Relaxed structures from a DFT study of Sb on Sn's site in free-standing monolayer SnSe (puckered)

They can include metastable forms and reference structures, such as a clean host or a free molecule. Learned potentials proposed many of the starting structures, and made any amorphous part.

A slab (SbSe50Sn49, charge -2, net moment 1 μB), relaxed in r2SCAN+rVV10:
100
Lattice="20.8404 0 0 0 22.4615 0 0 0 19" pbc="T T F"
Sn 16.651 13.517 7.43
Sn 12.515 17.954 7.45
Sn 20.794 9.025 7.541
Sn 8.334 13.537 7.522
Sn 12.498 13.531 7.45
Sn 20.831 13.536 7.509
Sn 16.687 18.022 7.51
Sn 4.103 4.22 7.643
Sn 8.311 8.998 7.644
Sn 12.489 8.973 7.592
Sn 16.67 8.971 7.559
Sn 4.165 13.559 7.561
Se 14.62 16.068 7.644
Sn 0.013 18.087 7.617
Sn 8.335 18.057 7.573
Sn 12.509 0.053 7.689
Sn 16.698 0.076 7.693
Sn 4.143 9.03 7.661
Se 10.385 11.635 7.748
Se 14.595 11.633 7.69
Se 18.763 11.659 7.736
Se 10.442 16.092 7.686
Se 18.79 16.18 7.727
Sn 4.175 18.104 7.681
Sn 12.433 4.507 7.782
Sn 16.743 4.505 7.763
Se 2.088 11.678 7.79
Se 6.238 11.675 7.812
Se 2.083 16.192 7.822
Se 6.234 16.184 7.805
Se 10.491 20.575 7.833
Se 14.598 20.682 7.839
Sn 8.351 22.415 7.777
Sn 0.069 0.116 7.889
Sn 0.218 4.36 7.884
Se 14.574 7.105 7.891
Se 18.755 7.127 7.889
Se 2.034 7.227 7.938
Se 18.755 20.665 7.879
Se 14.581 2.69 7.98
Sn 8.181 4.462 7.967
Se 10.391 7.13 7.955
Se 6.296 20.545 8.026
Sn 4.181 0.095 8.05
Se 18.835 2.642 8.083
Se 10.329 2.667 8.108
Se 6.225 7.176 8.05
Se 2.11 20.654 8.065
Se 6.151 2.628 8.528
Se 2.207 2.585 8.618
Se 12.52 13.879 10.087
Se 16.681 13.905 10.076
Se 12.57 18.247 10.095
Se 4.104 5.335 10.187
Se 12.518 9.494 10.216
Se 16.647 9.477 10.184
Se 20.797 9.505 10.188
Se 4.162 13.937 10.218
Se 8.344 13.935 10.169
Se 20.82 13.923 10.16
Se 8.457 18.236 10.213
Se 16.653 18.293 10.152
Se 4.145 9.527 10.296
Se 8.335 9.486 10.284
Sn 14.581 15.828 10.329
Se 20.789 18.357 10.283
Se 8.499 0.083 10.424
Se 12.536 0.377 10.364
Se 16.642 0.392 10.37
Se 12.503 4.944 10.426
Se 16.669 4.941 10.402
Sn 10.472 11.398 10.417
Sn 14.587 11.39 10.371
Sn 18.691 11.368 10.407
Sn 18.722 15.799 10.391
Sn 10.421 15.853 10.372
Se 4.16 18.326 10.358
Se 20.742 0.2 10.536
Se 20.816 5.032 10.472
Sn 2.038 11.377 10.46
Sn 6.244 11.383 10.48
Sn 2.063 15.8 10.471
Sn 6.272 15.824 10.462
Sn 14.596 20.103 10.471
Sn 10.378 20.23 10.515
Sn 14.585 2.272 10.626
Se 8.345 5.049 10.578
Sn 14.598 6.805 10.569
Sn 18.743 6.844 10.572
Sn 10.46 6.857 10.636
Sn 1.912 7.017 10.63
Sn 18.834 20.378 10.556
Sn 10.368 2.084 10.73
Sn 18.813 2.143 10.729
Sn 6.397 7.024 10.724
Sn 2.062 20.191 10.704
Sn 6.213 20.291 10.719
Se 4.309 22.4 10.717
Sn 5.887 2.139 11.21
Sb 3.254 3.312 11.57

A slab (SbSe50Sn49, charge +1), relaxed in HSE06:
100
Lattice="20.9809 0 0 0 22.5508 0 0 0 19" pbc="T T F"
Sn 0.001 0.005 8.016
Sn 4.196 0.004 8.016
Sn 12.589 0.025 8.092
Sn 8.398 0.052 8.095
Sn 16.78 0.052 8.095
Sn 12.589 4.538 8.081
Sn 4.279 4.638 8.055
Sn 8.433 4.556 8.066
Sn 16.745 4.556 8.066
Sn 20.898 4.639 8.055
Sn 8.402 9.05 8.089
Sn 16.775 9.05 8.089
Sn 0.002 9.069 8.077
Sn 4.195 9.069 8.077
Sn 12.589 9.052 8.098
Sn 4.2 13.547 8.084
Sn 12.589 13.537 8.099
Sn 20.977 13.547 8.084
Sn 8.395 13.551 8.097
Sn 16.782 13.551 8.098
Sn 4.202 18.033 8.074
Sn 20.975 18.034 8.074
Sn 8.399 18.061 8.102
Sn 12.589 18.09 8.117
Sn 16.778 18.061 8.103
Se 2.098 2.705 8.205
Se 6.302 2.703 8.247
Se 18.876 2.704 8.247
Se 10.499 2.66 8.289
Se 14.679 2.66 8.29
Se 2.098 7.193 8.272
Se 6.282 7.16 8.28
Se 10.488 7.173 8.287
Se 14.689 7.173 8.287
Se 18.895 7.16 8.28
Se 2.098 11.672 8.289
Se 6.304 11.68 8.294
Se 10.494 11.664 8.3
Se 14.683 11.663 8.3
Se 18.874 11.68 8.294
Se 2.098 16.177 8.289
Se 6.305 16.178 8.298
Se 10.493 16.211 8.321
Se 14.685 16.212 8.321
Se 18.872 16.178 8.299
Se 2.098 20.7 8.261
Se 6.27 20.736 8.314
Se 10.473 20.716 8.308
Se 14.704 20.716 8.308
Se 18.908 20.737 8.315
Se 0.078 0.514 10.703
Se 4.12 0.512 10.703
Sb 2.1 2.242 10.718
Se 0.015 4.915 10.722
Se 4.182 4.916 10.722
Se 8.383 4.912 10.744
Se 16.794 4.912 10.744
Se -0.001 9.42 10.748
Se 4.197 9.42 10.748
Se 0.003 18.431 10.743
Se 4.194 18.431 10.743
Se 12.588 0.404 10.761
Se 8.368 0.457 10.758
Se 16.809 0.457 10.757
Se 12.589 4.927 10.751
Se 8.383 9.408 10.757
Se 12.589 9.404 10.773
Se 16.794 9.408 10.758
Se -0.002 13.919 10.754
Se 4.198 13.919 10.754
Se 8.402 13.925 10.768
Se 12.589 13.923 10.768
Se 16.775 13.925 10.768
Se 8.375 18.463 10.776
Se 12.589 18.482 10.785
Se 16.802 18.463 10.776
Sn 6.347 2.409 10.917
Sn 18.829 2.409 10.916
Sn 2.098 6.819 10.935
Sn 6.298 6.802 10.949
Sn 18.88 6.801 10.949
Sn 2.098 20.285 10.935
Sn 10.5 2.291 10.962
Sn 14.677 2.291 10.962
Sn 10.502 6.802 10.954
Sn 14.675 6.802 10.954
Sn 2.098 11.299 10.958
Sn 6.292 11.297 10.962
Sn 10.485 11.282 10.969
Sn 14.692 11.281 10.969
Sn 18.886 11.297 10.962
Sn 2.098 15.787 10.96
Sn 6.296 15.789 10.967
Sn 10.495 15.793 10.984
Sn 14.683 15.794 10.984
Sn 18.882 15.789 10.967
Sn 6.295 20.288 10.972
Sn 10.492 20.348 10.977
Sn 14.686 20.348 10.977
Sn 18.882 20.289 10.973

A slab (SbSe50Sn49, net moment 1 μB), relaxed in HSE06:
100
Lattice="20.9809 0 0 0 22.5508 0 0 0 19" pbc="T T F"
Sn 0.014 0.026 8.05
Sn 12.556 9.05 8.046
Sn 16.734 9.09 8.019
Sn 20.978 9.074 8.04
Sn 16.777 13.536 8.012
Sn 0.01 13.554 8.031
Sn 4.206 13.569 8.048
Sn 8.387 13.569 8.039
Sn 12.555 13.557 8.019
Sn 12.615 18.042 8.02
Sn 8.42 18.06 8.042
Sn 16.796 18.054 8.039
Sn 12.602 0.037 8.069
Sn 16.791 0.075 8.08
Sn 8.373 4.515 8.116
Sn 12.568 4.544 8.064
Sn 16.753 4.579 8.052
Sn 20.905 4.667 8.077
Sn 4.199 9.049 8.068
Sn 8.365 9.021 8.075
Sn 0.007 18.063 8.056
Sn 4.204 18.083 8.067
Sn 8.431 22.543 8.067
Sn 4.226 4.557 8.15
Se 14.657 7.184 8.237
Se 18.865 7.21 8.214
Se 2.111 11.684 8.234
Se 6.298 11.696 8.246
Se 10.46 11.674 8.227
Se 14.683 11.662 8.195
Se 18.895 11.678 8.21
Se 10.553 16.15 8.187
Se 2.102 16.201 8.244
Se 6.286 16.207 8.233
Se 14.724 16.184 8.219
Se 18.887 16.182 8.223
Se 6.358 20.631 8.221
Se 10.524 20.691 8.249
Se 14.72 20.733 8.25
Sn 4.27 22.527 8.155
Se 6.275 2.641 8.331
Se 10.486 2.657 8.278
Se 14.678 2.68 8.258
Se 18.876 2.726 8.252
Se 6.263 7.13 8.3
Se 2.106 7.193 8.261
Se 10.463 7.162 8.261
Se 2.091 20.711 8.27
Se 18.908 20.75 8.293
Se 2.036 2.701 8.351
Se 8.435 0.369 10.739
Se 12.608 0.409 10.734
Se 16.797 0.463 10.741
Se 20.975 0.478 10.746
Se 12.578 4.933 10.727
Se 16.774 4.956 10.716
Se 20.932 5.018 10.732
Se 4.2 9.448 10.73
Se 8.376 9.428 10.731
Se 12.568 9.445 10.707
Se 16.77 9.448 10.681
Se 20.977 9.447 10.705
Se 0.002 13.93 10.697
Se 4.2 13.947 10.712
Se 12.601 13.912 10.676
Se 16.789 13.909 10.679
Se 8.394 13.969 10.701
Se 8.475 18.35 10.69
Se 12.639 18.427 10.688
Se 16.798 18.442 10.711
Se 20.965 18.418 10.724
Se 4.18 18.466 10.736
Se 4.37 0.142 10.821
Se 4.146 4.907 10.798
Se 8.384 4.911 10.776
Sb 1.907 2.305 10.873
Sn 10.506 2.269 10.941
Sn 14.676 2.31 10.927
Sn 18.835 2.392 10.917
Sn 2.08 6.848 10.931
Sn 10.469 6.797 10.931
Sn 14.663 6.821 10.904
Sn 18.845 6.892 10.89
Sn 2.098 11.323 10.901
Sn 6.292 11.321 10.912
Sn 10.475 11.312 10.896
Sn 14.662 11.336 10.867
Sn 18.865 11.316 10.88
Sn 2.096 15.807 10.907
Sn 6.306 15.837 10.899
Sn 14.678 15.765 10.885
Sn 18.882 15.793 10.887
Sn 10.472 15.864 10.867
Sn 10.498 20.243 10.912
Sn 2.097 20.308 10.933
Sn 14.693 20.326 10.907
Sn 18.872 20.271 10.94
Sn 6.243 20.406 10.919
Sn 6.3 2.161 10.988
Sn 6.27 6.767 10.97

A slab (SbSe50Sn49, net moment 1 μB), relaxed in HSE06:
100
Lattice="20.9809 0 0 0 22.5508 0 0 0 19" pbc="T T F"
Sn 4.199 0.002 8.024
Sn 20.973 0.005 8.029
Sn 8.407 0.07 8.113
Sn 12.589 0.063 8.132
Sn 16.77 0.068 8.113
Sn 8.426 4.568 8.108
Sn 12.59 4.562 8.137
Sn 16.751 4.568 8.111
Sn 20.893 4.648 8.069
Sn 4.284 4.653 8.066
Sn 4.211 9.088 8.069
Sn 8.437 9.075 8.112
Sn 12.588 9.07 8.14
Sn 16.745 9.072 8.116
Sn 20.963 9.088 8.071
Sn 4.217 13.562 8.065
Sn 8.428 13.575 8.103
Sn 12.594 13.573 8.125
Sn 16.747 13.576 8.105
Sn 20.958 13.563 8.067
Sn 4.214 18.042 8.056
Sn 20.958 18.042 8.055
Sn 8.421 18.084 8.106
Sn 12.589 18.11 8.136
Sn 16.759 18.088 8.11
Se 2.102 2.728 8.193
Se 2.097 7.223 8.239
Se 2.097 11.692 8.245
Se 2.097 16.183 8.235
Se 2.097 20.689 8.205
Se 6.29 2.7 8.253
Se 10.495 2.66 8.307
Se 14.684 2.659 8.31
Se 18.885 2.698 8.257
Se 6.293 7.177 8.27
Se 10.493 7.152 8.31
Se 14.684 7.155 8.311
Se 18.887 7.172 8.275
Se 14.675 11.647 8.303
Se 6.321 11.692 8.264
Se 10.504 11.652 8.3
Se 18.855 11.692 8.267
Se 6.325 16.179 8.254
Se 10.503 16.204 8.309
Se 14.673 16.204 8.309
Se 18.851 16.178 8.256
Se 6.279 20.727 8.267
Se 10.48 20.726 8.31
Se 14.696 20.725 8.311
Se 18.896 20.723 8.266
Se 0.104 0.447 10.709
Se 4.095 0.447 10.707
Sb 2.112 2.331 10.709
Se 0.041 4.914 10.733
Se 4.157 4.918 10.731
Se 0.003 9.442 10.738
Se 4.193 9.441 10.736
Se -0.002 13.931 10.732
Se 4.198 13.93 10.73
Se 0.006 18.415 10.719
Se 4.191 18.415 10.719
Se 8.345 0.446 10.775
Se 12.588 0.419 10.798
Se 16.831 0.442 10.776
Se 8.36 4.91 10.78
Se 12.588 4.922 10.804
Se 16.815 4.912 10.783
Se 8.375 9.416 10.777
Se 12.587 9.412 10.809
Se 16.803 9.416 10.781
Se 8.399 13.938 10.768
Se 12.589 13.943 10.789
Se 16.777 13.939 10.77
Se 8.36 18.471 10.772
Se 12.587 18.493 10.8
Se 16.818 18.474 10.774
Sn 6.273 2.371 10.915
Sn 18.907 2.361 10.919
Sn 6.275 6.829 10.934
Sn 18.907 6.821 10.939
Sn 2.099 6.873 10.903
Sn 2.099 11.346 10.912
Sn 6.283 11.331 10.93
Sn 18.894 11.33 10.933
Sn 2.099 15.825 10.904
Sn 6.282 15.831 10.922
Sn 18.894 15.831 10.924
Sn 2.096 20.339 10.882
Sn 6.25 20.325 10.927
Sn 18.935 20.333 10.928
Sn 10.472 2.292 10.974
Sn 14.706 2.29 10.976
Sn 10.478 6.792 10.975
Sn 14.697 6.792 10.976
Sn 10.478 11.292 10.967
Sn 14.698 11.289 10.97
Sn 10.483 15.812 10.973
Sn 14.694 15.815 10.974
Sn 14.706 20.348 10.975
Sn 10.471 20.351 10.974

A slab (SbSe50Sn49, charge +1), relaxed in HSE06:
100
Lattice="20.9809 0 0 0 22.5508 0 0 0 19" pbc="T T F"
Sn -0.001 0.003 7.998
Sn 4.193 0.002 8.001
Sn 4.275 4.642 8.042
Sn 12.585 0.028 8.094
Sn 8.397 0.059 8.092
Sn 16.775 0.056 8.09
Sn 12.586 4.543 8.08
Sn 8.431 4.563 8.059
Sn 16.739 4.566 8.07
Sn 20.895 4.65 8.056
Sn 4.194 9.079 8.081
Sn 8.399 9.056 8.093
Sn 12.585 9.063 8.114
Sn 16.772 9.061 8.102
Sn 20.977 9.081 8.084
Sn 12.585 13.545 8.119
Sn 4.2 13.553 8.096
Sn 8.395 13.56 8.116
Sn 16.776 13.56 8.117
Sn 20.974 13.554 8.1
Sn 4.199 18.033 8.081
Sn 20.971 18.031 8.075
Sn 8.398 18.062 8.111
Sn 12.585 18.095 8.128
Sn 16.774 18.063 8.111
Se 2.091 2.713 8.19
Se 6.301 2.711 8.232
Se 18.872 2.716 8.238
Se 10.497 2.667 8.285
Se 14.676 2.668 8.291
Se 2.093 7.206 8.264
Se 6.281 7.167 8.276
Se 10.487 7.18 8.292
Se 14.687 7.183 8.295
Se 18.89 7.17 8.286
Se 2.095 11.676 8.296
Se 6.303 11.686 8.305
Se 10.494 11.67 8.317
Se 14.679 11.67 8.32
Se 18.868 11.688 8.309
Se 2.094 16.177 8.298
Se 6.302 16.178 8.309
Se 10.49 16.216 8.338
Se 14.68 16.216 8.338
Se 18.868 16.178 8.31
Se 2.095 20.701 8.253
Se 6.266 20.743 8.309
Se 10.468 20.721 8.314
Se 14.702 20.72 8.31
Se 18.904 20.742 8.31
Se 0.071 0.518 10.684
Se 4.115 0.519 10.686
Sb 2.093 2.245 10.701
Se 0.013 4.925 10.725
Se 4.177 4.924 10.709
Se 8.379 4.913 10.738
Se 0 18.438 10.742
Se 4.19 18.437 10.749
Se 12.586 0.408 10.763
Se 8.365 0.464 10.755
Se 16.809 0.463 10.754
Se 12.587 4.932 10.751
Se 16.793 4.916 10.75
Se 4.195 9.424 10.753
Se 8.381 9.413 10.763
Se 12.585 9.407 10.791
Se 16.791 9.415 10.772
Se 20.977 9.425 10.756
Se 4.194 13.924 10.765
Se 8.4 13.932 10.787
Se 12.586 13.933 10.788
Se 16.771 13.933 10.787
Se 20.977 13.925 10.769
Se 8.365 18.473 10.783
Se 12.585 18.491 10.795
Se 16.801 18.473 10.783
Sn 6.344 2.416 10.903
Sn 18.83 2.412 10.906
Sn 2.098 6.831 10.926
Sn 6.293 6.801 10.945
Sn 2.094 20.293 10.93
Sn 10.496 2.294 10.958
Sn 14.676 2.293 10.963
Sn 10.499 6.802 10.958
Sn 14.673 6.804 10.961
Sn 18.878 6.809 10.956
Sn 2.098 11.305 10.965
Sn 6.291 11.301 10.973
Sn 10.479 11.287 10.985
Sn 14.688 11.287 10.988
Sn 18.883 11.302 10.976
Sn 2.097 15.793 10.971
Sn 6.292 15.799 10.979
Sn 10.491 15.803 11.002
Sn 14.678 15.803 11.002
Sn 18.88 15.797 10.98
Sn 6.289 20.301 10.968
Sn 18.881 20.299 10.969
Sn 10.485 20.356 10.984
Sn 14.683 20.356 10.981

A slab (SbSe50Sn49, charge -1), relaxed in HSE06:
100
Lattice="20.9809 0 0 0 22.5508 0 0 0 19" pbc="T T F"
Sn 12.596 13.541 7.749
Sn 16.768 13.568 7.734
Sn 12.581 18.011 7.732
Sn 8.387 13.548 7.802
Sn 4.19 13.576 7.837
Sn 20.964 13.578 7.802
Sn 16.774 18.049 7.786
Sn 8.413 18.059 7.806
Sn 12.614 9.023 7.898
Sn 16.776 9.001 7.882
Sn 20.908 9.085 7.877
Se 14.711 11.655 7.936
Se 10.519 16.112 7.89
Se 14.679 16.11 7.866
Se 18.898 16.208 7.941
Sn 0.007 18.11 7.865
Sn 4.204 18.111 7.909
Sn 12.594 0.043 7.963
Sn 16.793 0.068 7.98
Sn 4.256 4.584 8.02
Sn 8.423 9.045 7.953
Sn 4.165 9.085 7.996
Se 10.443 11.619 7.975
Se 2.093 11.695 8.028
Se 6.276 11.679 8.044
Se 18.874 11.704 7.984
Se 2.092 16.212 8.017
Se 6.286 16.195 7.987
Se 10.535 20.669 8.035
Sn 8.425 22.519 8.028
Sn 12.548 4.51 8.068
Sn 16.833 4.518 8.085
Se 6.346 20.598 8.144
Se 18.88 20.727 8.089
Se 14.699 20.75 8.05
Sn 0.01 0.046 8.151
Se 14.685 2.669 8.225
Sn 8.334 4.539 8.231
Se 14.686 7.124 8.159
Se 18.89 7.13 8.17
Se 10.502 7.172 8.197
Se 2.023 7.277 8.237
Se 2.107 20.685 8.195
Sn 4.246 22.515 8.162
Se 10.423 2.667 8.321
Sn 0.081 4.532 8.269
Se 6.258 7.177 8.289
Se 18.953 2.671 8.356
Se 6.202 2.744 8.623
Se 2.28 2.718 8.811
Se 12.589 13.887 10.39
Se 8.402 13.96 10.449
Se 16.777 13.97 10.386
Se 12.624 18.329 10.383
Se 16.736 18.322 10.43
Se 12.621 9.537 10.529
Se 16.769 9.503 10.508
Se 20.914 9.566 10.523
Se 4.194 13.965 10.494
Se 20.957 13.966 10.456
Se 8.51 18.277 10.45
Se 20.938 18.399 10.534
Se 12.608 0.339 10.644
Se 4.077 5.365 10.636
Se 8.386 9.488 10.605
Se 4.168 9.565 10.629
Sn 10.584 11.448 10.647
Sn 14.702 11.425 10.622
Sn 10.488 15.875 10.578
Sn 14.68 15.879 10.553
Sn 18.849 15.861 10.612
Se 4.196 18.362 10.583
Se 8.503 0.121 10.679
Se 16.752 0.353 10.661
Se 12.608 4.935 10.715
Se 16.77 4.944 10.729
Sn 2.049 11.442 10.704
Sn 6.282 11.424 10.719
Sn 18.805 11.429 10.66
Sn 2.082 15.844 10.675
Sn 6.317 15.862 10.652
Sn 14.683 20.175 10.687
Sn 10.438 20.288 10.71
Se 20.863 0.147 10.799
Sn 14.695 6.81 10.839
Sn 2.087 20.239 10.846
Sn 6.278 20.312 10.842
Sn 18.958 20.41 10.771
Se 4.345 22.429 10.819
Sn 10.438 2.074 10.946
Sn 14.671 2.241 10.872
Se 8.458 5.098 10.851
Se 20.934 5.094 10.855
Sn 10.589 6.882 10.883
Sn 18.814 6.892 10.861
Sn 1.89 7.116 10.92
Sn 6.56 7.123 10.947
Sn 18.923 2.1 10.991
Sn 5.858 2.132 11.236
Sb 3.028 3.029 11.268

A slab (SbSe50Sn49, charge -1, net moment 2 μB), relaxed in HSE06:
100
Lattice="20.9809 0 0 0 22.5508 0 0 0 19" pbc="T T F"
Se 2.098 2.628 7.927
Sn 0.053 4.465 7.993
Sn 4.137 4.465 7.988
Sn 0.05 0.106 8.131
Sn 4.134 0.097 8.114
Sn 8.397 4.53 8.12
Sn 16.779 4.54 8.131
Sn 4.202 9.033 8.082
Sn 20.962 9.038 8.087
Sn 8.406 9.054 8.132
Sn 16.782 9.059 8.143
Sn 4.207 13.566 8.122
Sn 20.96 13.57 8.13
Sn 8.381 0.055 8.173
Sn 12.594 0.051 8.185
Sn 16.8 0.06 8.182
Sn 12.597 4.561 8.161
Se 2.094 7.164 8.227
Sn 12.59 9.059 8.161
Sn 8.423 13.575 8.157
Sn 12.602 13.592 8.184
Sn 16.751 13.584 8.166
Sn 4.208 18.077 8.151
Sn 8.411 18.111 8.179
Sn 12.595 18.129 8.212
Sn 16.774 18.122 8.193
Sn 20.953 18.081 8.152
Se 6.286 2.627 8.27
Se 14.686 2.646 8.331
Se 18.886 2.626 8.279
Se 10.496 2.654 8.325
Se 10.487 7.141 8.305
Se 14.693 7.144 8.309
Se 6.303 7.176 8.266
Se 18.875 7.165 8.28
Se 2.095 11.702 8.275
Se 6.31 11.693 8.29
Se 10.513 11.673 8.333
Se 14.67 11.663 8.34
Se 18.863 11.69 8.299
Se 2.094 16.21 8.305
Se 6.31 16.205 8.321
Se 18.863 16.198 8.33
Se 2.094 20.721 8.32
Se 10.491 16.22 8.362
Se 14.691 16.217 8.369
Se 10.487 20.704 8.364
Se 14.693 20.704 8.37
Se 18.918 20.746 8.36
Se 6.258 20.754 8.352
Se 0.066 4.826 10.692
Se 4.137 4.825 10.69
Se 4.186 9.404 10.747
Se 8.354 0.442 10.832
Se 12.585 0.425 10.844
Se 16.821 0.445 10.841
Se 0.12 0.48 10.83
Se 4.088 0.472 10.817
Se 8.346 4.892 10.783
Se 12.586 4.933 10.822
Se 16.826 4.899 10.795
Se 0.014 9.405 10.752
Se 8.371 9.406 10.797
Se 12.583 9.395 10.826
Se 16.805 9.41 10.807
Se 0.007 13.925 10.794
Se 4.194 13.92 10.788
Se 8.385 13.927 10.82
Se 16.787 13.929 10.829
Se 12.588 13.954 10.847
Se 0.009 18.429 10.817
Se 4.191 18.431 10.815
Se 8.36 18.473 10.847
Sn 6.259 2.392 10.942
Sn 18.919 2.379 10.95
Sn 2.104 6.77 10.89
Sn 6.212 6.767 10.917
Sn 18.976 6.75 10.93
Sn 2.103 11.312 10.932
Sn 6.266 11.308 10.949
Se 12.585 18.482 10.877
Se 16.82 18.484 10.859
Sn 10.463 2.299 10.989
Sn 14.706 2.293 10.997
Sn 10.457 6.791 10.964
Sn 14.708 6.789 10.968
Sn 10.463 11.279 10.988
Sn 14.703 11.271 10.996
Sn 18.915 11.3 10.958
Sn 2.105 15.832 10.964
Sn 6.272 15.827 10.979
Sn 10.473 15.813 11.016
Sn 14.698 15.811 11.024
Sn 18.904 15.818 10.989
Sn 6.269 20.341 11
Sn 18.925 20.341 11.011
Sn 2.099 20.358 10.985
Sn 10.47 20.358 11.024
Sn 14.698 20.352 11.03
Sb 2.121 2.262 11.073

A slab (SbSe50Sn49, charge -1), relaxed in HSE06:
100
Lattice="20.9809 0 0 0 22.5508 0 0 0 19" pbc="T T F"
Se 2.483 2.197 7.702
Sn 4.202 22.538 7.744
Sn 20.876 0.016 7.804
Sn 4.277 4.46 7.919
Sn 4.17 18.09 7.928
Sn 8.475 22.436 7.944
Sn 8.427 4.582 8.043
Sn 12.617 17.96 8.02
Sn 16.772 18.03 8.038
Sn 8.366 18.14 7.985
Sn 20.946 18.058 7.963
Se 1.994 20.748 8.021
Sn 12.622 0.079 8.053
Sn 16.764 0.122 8.091
Se 6.371 2.673 8.126
Sn 12.6 4.605 8.127
Sn 4.112 9.046 8.135
Sn 8.344 9.056 8.117
Sn 16.76 13.505 8.121
Sn 20.964 13.542 8.088
Sn 4.175 13.567 8.053
Sn 8.367 13.601 8.059
Sn 12.526 13.609 8.109
Se 6.571 20.419 8.097
Se 10.519 2.719 8.233
Sn 16.789 4.699 8.229
Se 6.236 7.166 8.242
Sn 20.934 9.037 8.22
Sn 12.573 9.121 8.181
Sn 16.775 9.111 8.215
Se 10.629 16.065 8.215
Se 2.071 16.208 8.169
Se 6.251 16.242 8.154
Se 18.861 16.175 8.22
Se 10.607 20.667 8.183
Se 18.82 20.72 8.164
Se 14.723 20.778 8.227
Se 14.698 2.745 8.324
Se 10.471 7.218 8.315
Se 2.084 11.689 8.3
Se 6.281 11.716 8.262
Se 10.431 11.71 8.295
Se 14.685 11.656 8.329
Se 14.739 16.125 8.27
Se 18.848 2.816 8.399
Se 2.049 7.199 8.416
Se 14.657 7.252 8.417
Se 18.895 11.669 8.352
Se 18.842 7.209 8.545
Sn 0.066 4.495 8.683
Sb 1.724 2.535 10.162
Se 4.389 0.117 10.398
Se 20.965 0.503 10.47
Se 8.427 0.361 10.6
Se 4.071 4.801 10.592
Se 8.535 18.306 10.647
Se 4.128 18.548 10.57
Se 20.971 18.487 10.609
Se 12.579 0.426 10.717
Se 8.342 4.906 10.713
Se 0.014 13.999 10.736
Se 4.185 14.015 10.698
Se 8.336 14.051 10.707
Se 12.658 18.432 10.676
Se 16.802 18.483 10.699
Sn 2.075 20.439 10.71
Se 16.758 0.433 10.768
Sn 6.248 2.133 10.768
Se 12.542 4.944 10.8
Se 8.326 9.43 10.774
Se 4.208 9.501 10.788
Se 12.504 9.502 10.837
Se 12.611 13.903 10.77
Se 16.812 13.944 10.78
Sn 2.096 15.892 10.846
Sn 6.269 15.931 10.829
Sn 10.509 20.236 10.849
Sn 18.874 20.328 10.819
Sn 6.205 20.468 10.756
Sn 10.458 2.271 10.88
Se 16.726 4.976 10.907
Sn 6.159 6.677 10.875
Se 0.02 9.475 10.88
Se 16.73 9.556 10.864
Sn 6.277 11.361 10.93
Sn 14.657 15.762 10.941
Sn 18.887 15.849 10.893
Sn 10.425 15.934 10.879
Sn 14.686 20.351 10.881
Sn 14.648 2.324 10.969
Sn 18.829 2.293 11.001
Sn 10.411 6.805 10.966
Sn 10.411 11.341 10.961
Sn 2.107 11.361 10.974
Sn 14.594 11.428 10.996
Sn 18.853 11.355 11.024
Sn 14.627 6.819 11.067
Sn 2.089 6.859 11.088
Sn 18.736 7.023 11.228
Se 20.82 5.252 11.298

A slab (SbSe50Sn49, charge -2, net moment 1 μB), relaxed in HSE06:
100
Lattice="20.9809 0 0 0 22.5508 0 0 0 19" pbc="T T F"
Se 2.192 1.702 7.301
Sn 4.16 22.392 7.947
Sn 0.012 22.451 7.976
Sn 4.198 18.001 8.437
Sn 20.939 17.992 8.438
Se 2.053 20.538 8.354
Sn 16.777 22.486 8.427
Sn 12.596 0.067 8.534
Se 18.702 20.451 8.509
Sn 8.424 22.434 8.452
Sn 16.8 4.654 8.64
Sn 12.61 17.88 8.59
Sn 8.386 18.101 8.572
Sn 16.794 18.082 8.586
Se 6.58 20.342 8.555
Se 10.473 2.736 8.743
Se 14.694 2.744 8.731
Se 6.247 2.802 8.71
Se 18.874 2.808 8.656
Sn 8.356 4.631 8.678
Sn 12.581 4.599 8.661
Sn 20.974 4.656 8.716
Sn 20.967 13.549 8.716
Sn 4.205 13.567 8.715
Se 2.087 16.131 8.71
Se 10.561 20.688 8.686
Se 14.653 20.707 8.678
Sn 4.192 9.104 8.84
Sn 8.376 9.103 8.846
Sn 12.575 9.136 8.847
Sn 16.757 9.147 8.839
Sn 20.966 9.099 8.836
Sn 16.75 13.521 8.753
Sn 8.405 13.581 8.753
Sn 12.568 13.634 8.809
Se 18.839 16.137 8.763
Se 6.307 16.166 8.753
Se 2.099 11.699 8.95
Se 10.606 15.993 8.862
Se 14.678 16.049 8.866
Sn 4.158 4.623 8.952
Se 6.266 7.205 9.017
Se 10.48 7.237 8.983
Se 2.112 7.268 9.043
Se 14.656 7.256 8.977
Se 18.858 7.267 9.017
Se 14.699 11.645 9.009
Se 6.302 11.704 8.978
Se 10.464 11.692 8.986
Se 18.885 11.671 8.975
Sb 1.989 2.761 9.63
Se 4.286 0.118 10.621
Se 0.037 0.319 10.622
Se 8.371 0.361 11.1
Se 16.827 0.378 11.078
Se 0.003 18.489 11.058
Se 4.133 18.516 11.054
Sn 2.058 20.471 11.07
Se 12.595 0.43 11.184
Sn 19.047 2.139 11.233
Se 8.509 18.349 11.227
Se 12.628 18.454 11.221
Se 16.785 18.476 11.236
Sn 6.134 20.492 11.187
Sn 18.966 20.451 11.159
Sn 6.136 2.059 11.274
Se 12.583 4.863 11.345
Se 16.786 4.896 11.325
Se 4.186 14.04 11.349
Sn 10.449 2.261 11.376
Sn 14.736 2.265 11.364
Se 8.369 4.875 11.36
Se 20.926 5.032 11.415
Se 0.001 14.027 11.351
Se 8.351 14.047 11.4
Se 16.819 13.983 11.403
Sn 2.088 15.929 11.396
Sn 18.875 15.913 11.441
Sn 6.285 15.954 11.433
Sn 10.493 20.27 11.361
Sn 14.716 20.339 11.353
Se 0.002 9.499 11.498
Se 4.204 9.509 11.501
Se 8.389 9.488 11.502
Se 12.56 9.478 11.512
Se 16.77 9.479 11.507
Se 12.617 13.904 11.475
Sn 14.681 15.818 11.532
Sn 10.456 15.92 11.525
Se 4.235 5.037 11.597
Sn 10.464 6.719 11.608
Sn 14.703 6.735 11.598
Sn 18.848 11.343 11.642
Sn 2.096 11.379 11.618
Sn 6.309 11.373 11.641
Sn 10.499 11.375 11.644
Sn 2.062 6.84 11.699
Sn 6.32 6.831 11.684
Sn 18.852 6.834 11.657
Sn 14.646 11.375 11.666
